Relaxed structures: Al0.625Ga0.375As0.125Sb0.875/In0.875Ga0.125As on In0.875Ga0.125As(001)

Each layer is strained to the substrate's lattice, and an alloy is one quasirandom cell.

Bulk Al0.625Ga0.375As0.125Sb0.875, strained in its (001) plane (10 Al, 2 As, 6 Ga and 14 Sb atoms), relaxed in r2SCAN+rVV10:
32
Lattice="8.5305 0 0 0 8.5305 0 0 0 12.2695" pbc="T T T"
Al 0.002 8.526 0.757
Ga 4.261 8.526 0.767
Al 0.006 4.271 0.936
Ga 4.257 4.271 0.907
Sb 6.391 0 2.298
As 2.137 4.277 2.297
As 6.393 4.264 2.284
Sb 2.139 8.524 2.304
Al 2.139 2.249 3.74
Al 6.392 2.247 3.738
Al 6.392 6.283 3.732
Ga 2.139 6.303 3.751
Sb 0 2.162 5.308
Sb 4.265 2.163 5.316
Sb 0.004 6.365 5.3
Sb 4.262 6.364 5.308
Al 0.004 4.267 6.9
Al 4.26 4.267 6.903
Al 0.004 8.525 6.856
Al 4.261 8.525 6.858
Sb 6.397 4.27 8.445
Sb 6.397 8.518 8.444
Sb 2.133 0 8.456
Sb 2.134 4.264 8.457
Ga 2.136 2.147 10.009
Al 6.401 2.144 10.006
Ga 2.133 6.382 10.005
Ga 6.396 6.379 10.003
Sb -0.001 6.355 11.546
Sb 0.011 2.177 11.56
Sb 4.258 2.163 11.567
Sb 4.264 6.37 11.554

A superlattice of the two layers (15 Al, 28 As, 12 Ga, 21 In and 20 Sb atoms), relaxed in r2SCAN:
96
Lattice="8.5305 0 0 0 8.5305 0 0 0 36.4937" pbc="T T T"
Al 0.006 0.001 0.678
Ga 4.261 0.001 0.771
Al 0.009 4.264 0.89
Ga 4.257 4.263 0.916
Sb 2.116 0.001 2.269
Sb 6.417 0.005 2.258
As 2.124 4.27 2.275
As 6.41 4.26 2.259
Al 2.132 2.248 3.718
Al 6.402 2.246 3.711
Ga 2.131 6.304 3.715
Al 6.401 6.285 3.697
Sb 0 2.163 5.292
Sb 4.268 2.162 5.285
Sb 0.003 6.367 5.278
Sb 4.263 6.368 5.271
Al 0.005 8.526 6.834
Al 4.262 8.526 6.831
Al 0.005 4.27 6.88
Al 4.262 4.27 6.876
Sb 2.134 0.001 8.431
Sb 2.134 4.265 8.44
Sb 6.399 4.271 8.428
Sb 6.398 8.519 8.419
Ga 2.133 2.144 9.995
Al 6.407 2.14 9.988
Ga 2.13 6.388 9.99
Ga 6.402 6.385 9.987
Sb 4.262 2.156 11.545
Sb 0 6.372 11.546
Sb 4.266 6.377 11.531
Sb 0.01 2.162 11.561
Ga 4.262 8.526 13.027
Ga 4.259 4.272 13.142
Al 0.002 8.526 13.068
Al 0.006 4.273 13.186
As 2.144 4.278 14.534
As 6.388 4.268 14.524
Sb 6.365 0 14.595
Sb 2.165 8.521 14.598
Al 2.164 2.275 16.005
Al 6.368 2.276 16.008
Ga 2.165 6.273 16.029
Al 6.369 6.258 16.009
Sb 0.003 2.181 17.504
Sb 0.004 6.35 17.516
Sb 4.263 2.269 17.618
Sb 4.263 6.268 17.627
In 0.006 0.006 19.231
In 4.257 0.008 19.241
In 0.005 4.259 19.329
Ga 4.256 4.262 19.33
As 6.298 4.263 20.746
As 2.128 0.018 20.791
As 6.4 0.007 20.768
As 2.228 4.252 20.769
In 6.379 2.139 22.312
In 2.147 6.396 22.304
In 6.38 6.395 22.295
In 2.148 2.14 22.361
As 4.267 6.407 23.849
As 8.524 6.395 23.823
As 4.288 2.125 23.901
As 8.504 2.135 23.873
In 4.289 4.289 25.4
In 8.502 4.288 25.395
In 4.287 8.507 25.418
In 8.5 8.506 25.412
As 2.137 -0.001 26.918
As 2.129 4.265 26.89
As 6.396 4.363 26.985
As 6.383 8.425 27.015
In 2.154 2.146 28.436
In 6.379 2.142 28.435
In 2.148 6.383 28.434
Ga 6.377 6.377 28.441
As 8.429 6.405 29.836
As 0 2.117 29.928
As 4.36 6.311 29.92
As 4.268 2.218 30.009
Ga 4.29 4.284 31.384
In 8.51 4.286 31.389
In 4.288 8.507 31.432
In 8.506 8.502 31.435
As 2.236 4.291 32.789
As 6.298 4.266 32.839
As 2.134 8.509 32.947
As 6.396 8.526 33
In 2.159 2.189 34.394
In 2.159 6.343 34.44
In 6.376 2.187 34.453
In 6.375 6.34 34.457
As 0.019 2.197 35.965
As 4.251 2.172 36.009
As 0.007 6.333 35.98
As 4.262 6.358 36.026
